Relaxed structures from a DFT study of an O vacancy in a stack of amorphous ZrO2 between Pt(111) electrodes

They can include metastable forms and reference structures, such as a clean host or a free molecule. Learned potentials proposed many of the starting structures, and made any amorphous part.

A periodic cell (O89Pt75Zr45), relaxed in HSE06:
209
Lattice="10.0476 0 0 0.3865 10.0402 0 0.5247 0.1948 28.5587" pbc="T T T"
Pt 0.08 1.179 0.011
Pt 5.521 2.549 0.024
Pt 6.229 5.246 0.019
Pt 4.36 7.217 0.019
Pt 9.808 8.503 0.028
Pt 8.239 3.191 0.103
Pt 3.541 4.559 0.08
Pt 5.135 9.907 0.096
Pt 8.986 5.809 0.183
Pt 7.036 7.872 0.292
Pt 1.75 0.625 2.212
Pt 1.367 8.049 2.246
Pt 4.364 1.439 2.262
Pt 7.126 2.097 2.335
Pt 2.446 3.375 2.284
Pt 5.187 4.088 2.303
Pt 3.27 6.068 2.307
Pt 4.099 8.75 2.342
Pt 6.783 9.521 2.33
Pt 9.479 10.022 2.317
Pt 9.838 2.68 2.368
Pt 0.635 5.39 2.4
Pt 5.956 6.708 2.42
Pt 7.889 4.726 2.469
Pt 8.717 7.357 2.467
Pt 6.049 0.907 4.501
Pt 1.388 2.235 4.513
Pt 4.087 2.875 4.519
Pt 3.001 7.576 4.534
Pt 3.327 0.191 4.56
Pt 8.741 1.583 4.585
Pt 6.825 3.57 4.647
Pt 2.214 4.927 4.625
Pt 4.947 5.555 4.569
Pt 5.769 8.244 4.568
Pt 8.444 8.961 4.62
Pt 9.555 4.293 4.651
Pt 7.702 6.252 4.738
Pt 1.043 9.6 4.663
Pt 10.38 6.977 4.776
Pt 5.377 9.795 6.719
Pt 7.723 0.484 6.846
Pt 2.958 1.679 6.763
Pt 5.743 2.387 6.76
Pt 1.165 3.787 6.849
Pt 3.874 4.401 6.788
Pt 4.659 7.103 6.753
Pt 7.369 7.811 6.847
Pt 0.295 1.089 6.88
Pt 8.499 3.139 6.883
Pt 6.595 5.066 6.878
Pt 2.591 9.09 6.906
Pt 1.976 6.473 6.965
Pt 9.344 5.761 7.074
Pt 9.93 8.464 7.197
Pt 4.644 1.266 9.044
Pt 6.208 6.689 9.041
Pt 4.261 8.697 9.039
Pt 6.913 9.352 9.05
Pt 10.034 2.552 9.133
Pt 2.758 3.215 9.081
Pt 5.432 3.914 9.117
Pt 3.588 6.021 9.126
Pt 1.906 0.654 9.245
Pt 7.32 1.959 9.164
Pt 8.11 4.565 9.277
Pt 0.82 5.23 9.261
Pt 1.528 7.975 9.338
Pt 9.615 9.918 9.427
Pt 8.826 7.246 9.454
O 1.436 4.966 11.195
O 4.161 6.024 11.209
O 1.413 7.872 11.342
Zr 6.338 5.47 11.405
O 8.391 6.711 11.448
O 9.179 0.229 11.577
Zr 3.272 4.066 11.614
Zr 9.59 4.873 11.841
Zr 3.374 7.893 11.799
O 3.268 9.953 11.9
Zr 7.891 1.916 12.03
O 9.931 2.788 12.012
Zr 1.109 1.013 12.203
O 5.998 1.295 12.213
O 5.172 3.96 12.317
O 7.671 4.063 12.392
Zr 9.597 8.231 12.428
O 2.892 2.276 12.613
O 5.157 8.537 12.796
Zr 4.488 0.468 13.076
O 6.2 6.093 13.329
O 10.175 6.289 13.284
O 1.183 9.352 13.368
O 2.634 4.622 13.542
O 3.21 7.171 13.707
O 7.996 1.704 13.965
O 8.616 8.766 13.971
Zr 6.092 4.187 14.164
O 0.892 1.69 14.274
Zr 1.706 6.159 14.59
Zr 5.374 7.51 14.632
Zr 2.498 2.947 14.665
O 3.234 0.73 14.765
O 5.992 9.692 14.953
O 4.568 3.195 15.088
O 0.685 4.07 15.225
O 7.816 4.116 15.273
Zr 1.76 9.775 15.263
Zr 9.204 2.508 15.378
O 5.434 5.526 15.645
O 7.104 7.424 15.762
O 1.453 7.852 15.829
Zr 7.98 9.367 15.802
O 9.637 0.344 15.938
O 4.133 8.109 16.165
O 2.61 5.508 16.342
Zr 4.762 10.105 16.591
Zr 7.393 5.63 16.718
O 2.538 3.045 16.808
O 7.518 1.202 16.897
O 2.366 0.212 17.146
Zr 4.359 4.23 17.066
O 9.346 5.713 17.073
O 9.749 2.62 17.309
Zr 0.892 4.438 17.39
O 8.854 8.684 17.482
O 4.68 1.738 17.639
O 6.303 3.997 17.553
Zr 2.642 7.454 17.61
O 6.058 9.171 17.828
Zr 9.443 0.481 18.083
O 4.282 6.077 18.281
O 1.329 6.223 18.399
Zr 6.575 2.074 18.608
O 7.406 6.54 18.572
Zr 2.587 1.926 18.652
O 0.964 8.71 18.706
Zr 9.565 7.222 18.809
O 3.998 3.535 19.104
Zr 5.535 7.731 19.096
O 1.406 3.585 19.153
O 3.578 8.315 19.221
O 0.904 1.016 19.302
O 8.05 0.702 19.485
O 7.433 3.388 19.865
O 9.532 5.43 19.945
O 3.217 0.877 20.293
O 5.779 1.342 20.321
O 5.796 6.047 20.345
Zr 4.097 5.071 20.351
Zr 7.589 5.206 20.356
Zr 1.997 9.413 20.501
O 8.566 8.09 20.573
O 5.922 8.601 20.906
O 2.339 5.575 20.987
Zr 0.838 4.223 21.077
Zr 7.455 9.887 21.126
O 0.965 7.754 21.29
Zr 4.278 1.812 21.718
O 2.158 2.835 21.778
O 0.619 0.371 21.936
O 4.806 3.802 21.877
O 3.257 8.785 22.074
O 4.324 6.499 22.196
O 8.025 5.712 22.258
O 9.664 3.178 22.373
Zr 9.327 7.417 22.457
O 5.699 0.518 22.642
O 10.515 5.599 22.704
Zr 2.288 6.848 22.714
Zr 5.021 8.434 22.83
O 8.111 9.064 23.026
Zr 1.044 1.747 23.157
O 3.251 1.44 23.554
Zr 5.012 5.117 23.552
Zr 8.916 4.452 23.811
O 2.895 5.106 23.854
O 0.906 7.952 23.871
O 6.791 4.134 24.015
O 5.868 6.908 24.119
O 8.897 1.313 24.244
O 3.492 7.735 24.462
O 8.979 6.321 24.621
Zr 7.084 0.262 24.714
O 5.383 9.444 24.698
O 0.852 3.39 24.879
O 1.345 0.599 25.164
O 5.727 1.789 25.346
Zr 3.7 0.964 25.413
O 4.65 4.605 25.525
Zr 1.81 8.483 25.54
Zr 2.511 4.496 25.711
O 8.497 3.61 25.781
Zr 5.257 7.735 25.859
O 7.267 8.51 25.854
Zr 9.72 1.908 25.986
Zr 6.453 3.66 26.001
Zr 8.525 7.043 26.343
O 3.14 2.596 26.427
O 2.136 6.408 26.404
O 8.053 0.832 26.516
O 3.602 9.216 26.491
O 6.782 5.841 26.551
O 10.094 8.378 26.571
Pt 3.314 2.163 28.42
Pt 7.919 0.709 28.517
Pt 1.318 4.015 28.534
Pt 2.149 6.627 28.452
Pt 3.045 9.477 28.469

A periodic cell (O90Pt75Zr45), relaxed in HSE06:
210
Lattice="10.0476 0 0 0.3865 10.0402 0 0.5247 0.1948 28.5587" pbc="T T T"
Pt 6.272 5.282 0.032
Pt 4.427 7.26 0.042
Pt 9.839 8.554 0.005
Pt 5.556 2.596 0.073
Pt 8.289 3.232 0.092
Pt 3.585 4.584 0.078
Pt 5.172 9.952 0.147
Pt 9.01 5.872 0.209
Pt 7.093 7.929 0.322
Pt 1.792 0.739 2.164
Pt 1.371 8.144 2.195
Pt 9.117 0.104 2.316
Pt 4.41 1.496 2.299
Pt 9.842 2.777 2.346
Pt 2.479 3.449 2.277
Pt 5.201 4.202 2.316
Pt 3.251 6.137 2.288
Pt 7.132 2.169 2.381
Pt 7.863 4.839 2.432
Pt 0.614 5.462 2.389
Pt 4.087 8.804 2.351
Pt 6.792 9.581 2.426
Pt 5.971 6.852 2.495
Pt 8.729 7.507 2.521
Pt 3.365 0.275 4.535
Pt 1.396 2.333 4.48
Pt 4.097 2.991 4.505
Pt 2.96 7.651 4.508
Pt 6.054 1.03 4.603
Pt 8.726 1.711 4.587
Pt 6.779 3.78 4.62
Pt 9.451 4.455 4.625
Pt 2.129 5.014 4.593
Pt 4.867 5.698 4.587
Pt 1.066 9.722 4.573
Pt 10.332 7.127 4.723
Pt 5.749 8.376 4.713
Pt 7.641 6.487 4.806
Pt 8.421 9.118 4.765
Pt 2.975 1.78 6.712
Pt 0.273 1.21 6.812
Pt 5.704 2.57 6.764
Pt 8.365 3.295 6.837
Pt 1.008 3.88 6.782
Pt 3.738 4.524 6.759
Pt 4.542 7.213 6.8
Pt 2.601 9.202 6.816
Pt 5.392 9.912 6.837
Pt 6.484 5.305 6.889
Pt 1.848 6.579 6.907
Pt 7.691 0.615 6.969
Pt 9.207 5.971 7.051
Pt 9.948 8.654 7.141
Pt 7.315 8.081 7.199
Pt 4.51 1.372 9.039
Pt 2.613 3.3 8.993
Pt 7.229 2.091 9.141
Pt 9.893 2.622 9.07
Pt 5.283 4.031 9.081
Pt 3.459 6.133 9.139
Pt 6.024 6.805 9.129
Pt 4.141 8.826 9.055
Pt 1.795 0.726 9.189
Pt 7.978 4.65 9.232
Pt 0.685 5.282 9.165
Pt 1.396 7.994 9.249
Pt 8.638 7.259 9.509
Pt 9.592 9.963 9.471
Pt 6.852 9.523 9.565
O 1.203 4.932 11.102
O 3.917 6.189 11.228
O 1.401 7.793 11.225
O 6.397 0.234 11.514
Zr 6.214 5.52 11.451
O 8.385 6.649 11.484
O 9.284 0.121 11.568
Zr 3.089 4.198 11.586
O 3.486 10.032 11.917
Zr 9.464 4.734 11.966
O 9.794 2.682 12.117
Zr 3.219 8.004 12.113
Zr 1.164 0.994 12.22
Zr 7.776 1.704 12.194
O 5.005 4.064 12.163
O 7.539 3.943 12.284
Zr 9.666 8.115 12.339
O 2.636 2.421 12.503
O 5.192 8.335 12.862
Zr 4.861 0.316 13.015
O 5.991 1.986 13.301
O 10.172 6.16 13.295
O 1.487 9.168 13.267
O 6.231 5.949 13.379
O 2.589 4.658 13.551
O 3.209 7.122 13.906
O 8.287 1.204 14.013
O 8.868 8.559 14.002
Zr 6.023 3.941 14.068
O 0.97 1.522 14.296
Zr 2.49 2.908 14.613
O 3.4 0.621 14.657
Zr 1.632 6.08 14.694
Zr 5.416 7.358 14.706
O 6.14 9.546 14.929
O 4.442 3.222 15.139
O 0.697 3.945 15.22
O 7.784 3.878 15.172
Zr 1.926 9.684 15.25
Zr 9.21 2.325 15.407
O 5.471 5.422 15.684
Zr 8.134 9.264 15.715
O 7.191 7.311 15.752
O 1.489 7.795 15.891
O 9.802 0.21 15.991
O 4.224 8.054 16.256
O 2.611 5.425 16.379
Zr 4.877 10.065 16.535
Zr 7.43 5.477 16.648
O 7.625 1.131 16.824
O 2.532 2.965 16.828
O 9.398 5.612 16.984
O 2.486 0.162 17.102
Zr 4.382 4.146 17.066
O 9.78 2.519 17.333
Zr 0.913 4.316 17.409
O 6.35 3.892 17.546
O 8.888 8.604 17.469
O 4.743 1.712 17.595
Zr 2.667 7.371 17.644
O 6.098 9.184 17.892
Zr 9.512 0.377 18.077
O 4.3 5.997 18.305
O 1.336 6.132 18.407
O 7.435 6.422 18.511
Zr 2.657 1.851 18.64
Zr 6.643 1.991 18.574
O 1.007 8.615 18.713
Zr 9.579 7.132 18.759
O 4.036 3.456 19.14
Zr 5.575 7.672 19.061
O 1.442 3.493 19.178
O 0.985 0.917 19.277
O 3.61 8.226 19.262
O 8.098 0.627 19.464
O 7.475 3.308 19.85
O 9.556 5.351 19.927
O 3.271 0.811 20.309
O 5.828 1.286 20.297
Zr 4.13 5.033 20.337
Zr 7.614 5.129 20.329
O 5.838 6.008 20.345
O 8.598 8.008 20.544
Zr 2.053 9.348 20.501
O 5.953 8.555 20.893
O 2.373 5.531 20.997
Zr 0.878 4.176 21.071
Zr 7.492 9.83 21.097
O 1.006 7.712 21.313
Zr 4.343 1.782 21.695
O 2.209 2.8 21.777
O 0.671 0.335 21.928
O 4.864 3.773 21.877
O 3.29 8.74 22.107
O 8.061 5.646 22.241
O 4.357 6.461 22.199
O 9.714 3.133 22.384
Zr 9.353 7.365 22.434
O 5.776 0.504 22.639
O 10.544 5.56 22.713
Zr 2.32 6.806 22.723
Zr 5.07 8.387 22.808
O 8.141 9.006 23.006
Zr 1.105 1.709 23.139
O 3.307 1.411 23.537
Zr 5.047 5.083 23.546
Zr 8.953 4.425 23.801
O 2.932 5.053 23.851
O 0.939 7.91 23.883
O 6.823 4.102 24.025
O 5.915 6.878 24.109
O 8.9 1.262 24.248
O 3.527 7.67 24.493
O 8.995 6.296 24.619
Zr 7.105 0.238 24.684
O 5.401 9.412 24.676
O 0.885 3.362 24.892
O 1.391 0.573 25.145
O 5.753 1.767 25.344
Zr 3.729 0.943 25.395
O 4.692 4.602 25.536
Zr 1.841 8.46 25.533
Zr 2.542 4.468 25.708
O 8.527 3.594 25.786
Zr 5.284 7.7 25.843
O 7.29 8.507 25.854
Zr 9.737 1.882 25.97
Zr 6.482 3.625 25.993
Zr 8.546 7.042 26.328
O 3.2 2.585 26.422
O 2.14 6.381 26.409
O 8.051 0.851 26.539
O 3.643 9.207 26.491
O 6.801 5.859 26.565
O 10.109 8.39 26.559
Pt 3.315 2.156 28.419
Pt 2.189 6.665 28.438
Pt 3.067 9.459 28.448
Pt 7.97 0.762 28.549
Pt 0.639 1.428 28.519
Pt 1.369 4.07 28.541
